Relaxed structures from a DFT study of interstitial F in amorphous In-Ga-Zn oxide (In:Ga:Zn = 5:1:3)

They can include metastable forms and reference structures, such as a clean host or a free molecule. Learned potentials proposed many of the starting structures, and made any amorphous part.

A periodic cell (FGa8In40O96Zn24, charge -1), relaxed in r2SCAN:
169
Lattice="12.9704 0 0 0 12.9704 0 0 0 12.9704" pbc="T T T"
O 10.791 7.041 0.066
O 5.819 3.657 0.166
O 0.321 4.524 0.23
O 10.403 2.807 0.269
O 10.552 10.085 0.53
Zn 12.229 11.202 0.457
In 11.163 4.936 0.568
F 5.769 6.216 0.756
Zn 4.204 4.432 0.888
O 2.957 5.994 1.011
O 11.12 12.794 1.002
O 2.325 0.722 1.12
Zn 4.364 0.708 1.135
O 7.702 1.293 1.121
In 1.198 2.731 1.102
In 4.179 7.729 1.142
In 7.3 4.658 1.21
O 5.912 8.979 1.288
In 2.887 11.065 1.276
O 4.807 11.797 1.504
O 2.654 9.061 1.606
Zn 9.287 2.256 1.728
Zn 7.518 7.88 1.656
O 0.759 11.226 1.756
In 6.611 10.769 2.042
In 0.605 9.004 2.126
Ga 10.194 9.852 2.253
O 10.54 5.314 2.542
O 12.943 1.806 2.643
O 7.569 6.243 2.601
O 8.443 9.363 2.678
O 8.005 3.471 2.761
O 4.551 4.42 2.822
O 0.659 7.021 2.843
In 11.419 0.304 2.914
O 4.926 1.373 2.908
Zn 6.94 1.651 2.935
O 1.879 3.811 2.897
In 1.432 0.153 3.013
In 2.419 5.866 3.102
O 11.543 8.871 3.076
O 7 12.485 3.127
O 4.312 7.145 3.239
O 10.368 11.33 3.397
O 9.775 1.392 3.47
Zn 5.745 5.801 3.471
O 2.973 11.793 3.465
In 3.655 2.805 3.78
In 11.77 6.533 3.767
In 4.925 12.416 3.915
In 8.847 5.101 4.032
O 5.583 10.354 4.066
In 8.693 12.483 4.231
O 0.882 9.706 4.325
O 12.805 12.46 4.27
O 2.122 1.528 4.471
In 0.485 2.979 4.451
O 12.316 4.685 4.731
In 4.823 8.502 4.712
In 8.672 8.829 4.74
In 11.927 10.462 4.735
O 9.759 6.913 4.885
O 7.39 1.455 5.029
O 6.78 5.176 4.954
Zn 2.284 10.953 5.028
O 2.218 6.249 5.206
O 6.848 8.062 5.174
In 1.415 8.126 5.548
O 8.114 10.802 5.471
In 9.934 1.984 5.614
O 4.524 3.062 5.673
O 10.104 12.864 5.704
O 8.932 3.781 5.819
O 12.497 7.205 5.758
O 3.292 9.451 5.758
O 12.069 2.046 5.945
In 6.635 3.307 5.923
O 10.362 9.48 5.902
Zn 6.256 10.703 5.997
O 5.201 12.485 6.029
In 0.039 0.231 6.299
O 1.536 3.643 6.264
O 4.646 7.256 6.537
Zn 10.761 7.624 6.54
O 1.939 12.2 6.497
In 0.167 5.249 6.576
In 6.653 6.558 6.604
Zn 6.846 0.464 6.687
O 12.327 11.23 6.718
Ga 3.147 3.075 6.893
Zn 3.201 6.056 6.884
In 9.706 11.254 6.949
Zn 3.722 12.704 7.413
O 1.518 8.876 7.527
O 6.726 4.752 7.68
O 5.795 9.97 7.741
O 9.793 1.869 7.836
O 6.883 2.114 7.771
O 7.95 12.255 7.837
O 3.004 1.588 7.933
Zn 8.504 3.414 7.936
In 3.766 9.178 7.892
O 3.582 4.52 8.049
In 1.038 10.887 7.968
O 11.875 4.527 8.13
O 1.384 6.219 8.066
O 7.82 7.401 8.169
O 0.162 0.902 8.443
In 11.709 2.492 8.448
O 10.963 7.628 8.41
O 3.007 11.054 8.733
O 10.511 11.87 8.709
Zn 5.236 4.607 8.969
Zn 6.487 8.511 8.987
O 4.992 12.837 8.989
In 0.541 7.926 9.142
Ga 1.685 1.646 9.201
O 4.688 7.796 9.215
In 6.615 11.37 9.241
Zn 2.046 4.897 9.348
In 9.24 0.414 9.41
Zn 6.009 1.469 9.378
O 9.231 4.423 9.383
Zn 7.847 5.845 9.425
Zn 9.425 8.479 9.434
In 11.002 5.809 9.596
O 0.208 10.108 9.72
O 1.048 3.287 9.786
O 7.829 9.656 10.102
O 7.334 0.145 10.327
O 4.94 2.885 10.332
In 11.527 11.191 10.316
O 10.693 1.824 10.38
O 6.286 5.304 10.445
O 2.191 8.487 10.363
O 9.262 6.832 10.486
In 3.775 11.974 10.537
O 2.563 0.91 10.711
O 12.474 7.045 10.686
Ga 3.637 7.425 10.688
O 5.335 10.658 10.77
O 2.864 5.741 10.886
O 10.602 9.351 10.938
O 7.662 2.537 11.284
In 9.504 3.453 11.295
O 11.31 4.552 11.32
O 9.861 12.287 11.33
Zn 12.934 3.495 11.399
Ga 6.297 3.751 11.385
Zn 1.413 9.846 11.468
Ga 3.771 2.124 11.58
O 12.669 12.184 11.741
Ga 11.768 8.208 11.973
O 4.565 8.087 12.097
In 6.207 9.381 12.109
In 9.076 10.426 12.058
O 2.484 11.367 12.119
O 4.905 0.785 12.243
Zn 1.365 0.152 12.258
In 11.256 0.898 12.254
Ga 9.093 6.882 12.281
In 7.095 0.493 12.357
O 0.226 1.828 12.39
Zn 1.903 5.381 12.483
O 8.066 8.334 12.742
O 2.943 3.258 12.78
O 8.761 5.113 12.756
O 0.119 9.171 12.841
O 7.327 11.198 12.95

A periodic cell (FGa8In40O96Zn24, charge -1), relaxed in HSE06:
169
Lattice="12.9704 0 0 0 12.9704 0 0 0 12.9704" pbc="T T T"
O 10.8 7.028 0.049
O 5.836 3.686 0.16
O 0.32 4.518 0.229
O 10.405 2.807 0.256
Zn 12.229 11.21 0.466
In 11.162 4.93 0.561
O 10.541 10.116 0.551
F 5.765 6.223 0.776
Zn 4.212 4.431 0.9
O 2.969 6.008 1.028
O 11.156 12.823 1.009
O 2.312 0.73 1.134
Zn 4.347 0.695 1.15
O 7.704 1.259 1.127
In 1.2 2.733 1.101
In 4.188 7.742 1.143
In 7.314 4.67 1.2
O 5.919 8.988 1.281
In 2.874 11.056 1.285
O 4.783 11.783 1.516
O 2.646 9.056 1.588
Zn 9.282 2.245 1.716
Zn 7.528 7.897 1.664
O 0.767 11.207 1.76
In 6.59 10.772 2.033
In 0.603 9 2.132
Ga 10.201 9.868 2.271
O 10.566 5.306 2.539
O 12.962 1.814 2.646
O 7.582 6.241 2.589
O 8.02 3.48 2.734
O 8.459 9.368 2.693
O 4.569 4.404 2.825
O 0.649 7.022 2.841
In 11.435 0.324 2.918
O 4.915 1.357 2.923
Zn 6.933 1.645 2.933
O 1.894 3.824 2.893
In 1.445 0.168 3.024
In 2.414 5.881 3.101
O 11.561 8.903 3.078
O 6.995 12.456 3.137
O 4.322 7.154 3.237
O 10.378 11.351 3.403
O 9.78 1.379 3.468
Zn 5.753 5.798 3.46
O 2.969 11.803 3.478
In 3.666 2.809 3.78
In 11.782 6.512 3.777
In 4.924 12.405 3.92
In 8.853 5.099 4.011
O 5.562 10.342 4.073
In 8.697 12.477 4.212
O 12.816 12.466 4.258
In 0.502 2.994 4.441
O 0.875 9.693 4.355
O 2.128 1.549 4.466
O 12.336 4.686 4.744
In 4.83 8.485 4.726
In 8.676 8.831 4.74
In 11.933 10.48 4.733
O 6.803 5.168 4.94
O 9.766 6.915 4.854
O 7.349 1.466 5.006
Zn 2.29 10.934 5.031
O 2.235 6.281 5.188
O 6.862 8.067 5.186
O 8.117 10.804 5.466
In 9.965 1.983 5.605
In 1.399 8.12 5.571
O 4.524 3.076 5.669
O 10.054 12.876 5.71
O 8.949 3.757 5.791
O 12.499 7.182 5.772
O 3.295 9.428 5.771
O 12.086 2.021 5.883
In 6.639 3.303 5.904
O 10.364 9.5 5.889
Zn 6.258 10.704 5.993
O 5.198 12.484 6.023
In 0.07 0.244 6.289
O 1.545 3.665 6.251
O 4.673 7.227 6.519
Zn 10.76 7.637 6.526
O 1.937 12.19 6.504
In 0.158 5.234 6.596
In 6.663 6.541 6.585
Zn 6.851 0.465 6.674
O 12.331 11.264 6.708
Ga 3.146 3.08 6.884
Zn 3.211 6.05 6.866
In 9.687 11.264 6.937
Zn 3.722 12.715 7.411
O 1.513 8.879 7.538
O 6.739 4.729 7.642
O 5.781 9.989 7.745
O 9.809 1.852 7.837
O 6.882 2.109 7.761
O 7.933 12.244 7.848
O 2.993 1.597 7.923
Zn 8.511 3.4 7.916
In 3.76 9.215 7.883
O 3.588 4.517 8.042
In 1.018 10.881 7.961
O 11.883 4.505 8.148
O 1.383 6.221 8.064
O 7.766 7.376 8.175
O 0.163 0.948 8.429
O 10.861 7.595 8.394
In 11.687 2.487 8.486
O 2.98 11.053 8.738
O 10.474 11.819 8.717
Zn 5.262 4.562 8.934
Zn 6.452 8.511 8.966
O 4.981 12.826 9.001
Ga 1.691 1.664 9.204
O 4.635 7.835 9.204
In 0.605 7.922 9.174
Zn 2.073 4.905 9.35
In 6.605 11.37 9.257
In 9.243 0.39 9.409
Zn 6.012 1.453 9.368
O 9.235 4.405 9.377
Zn 7.85 5.827 9.418
Zn 9.386 8.463 9.453
In 10.986 5.812 9.583
O 0.193 10.11 9.708
O 1.083 3.297 9.813
O 7.783 9.641 10.12
O 7.345 0.146 10.334
O 4.95 2.866 10.337
In 11.512 11.172 10.32
O 10.684 1.81 10.385
O 6.285 5.277 10.419
O 2.183 8.507 10.421
O 9.249 6.812 10.495
In 3.756 11.955 10.528
O 12.449 7.067 10.645
O 2.573 0.91 10.707
Ga 3.636 7.45 10.702
O 5.332 10.682 10.793
O 2.841 5.78 10.896
O 10.579 9.353 10.956
O 7.674 2.543 11.305
In 9.511 3.453 11.293
O 11.308 4.554 11.308
O 9.87 12.279 11.331
Zn 12.938 3.498 11.405
Ga 6.3 3.744 11.381
Zn 1.38 9.874 11.492
Ga 3.777 2.119 11.587
O 12.662 12.173 11.731
Ga 11.76 8.204 11.961
O 4.597 8.083 12.099
In 6.225 9.386 12.099
In 9.081 10.439 12.086
O 2.484 11.381 12.128
Zn 1.361 0.157 12.254
O 4.92 0.811 12.273
In 11.263 0.893 12.251
Ga 9.097 6.88 12.284
In 7.087 0.514 12.353
O 0.223 1.826 12.394
Zn 1.913 5.395 12.508
O 8.076 8.331 12.748
O 2.952 3.253 12.788
O 8.772 5.114 12.761
O 0.096 9.163 12.846
O 7.328 11.193 12.952
